Relaxed crystal structures

PbGaO2 (R-3m), relaxed in r2SCAN:
{"group": "R-3m", "cell": {"a": 3.094, "c": 20.424}, "sites": [["Ga", "3a", 0, 0, 0], ["Pb", "3b", 0, 0, 0.5], ["O", "6c", 0, 0, 0.3814]]}

PbInO2 (R-3m), relaxed in LDA:
{"group": "R-3m", "cell": {"a": 3.274, "c": 20.75}, "sites": [["In", "3a", 0, 0, 0], ["Pb", "3b", 0, 0, 0.5], ["O", "6c", 0, 0, 0.3853]]}
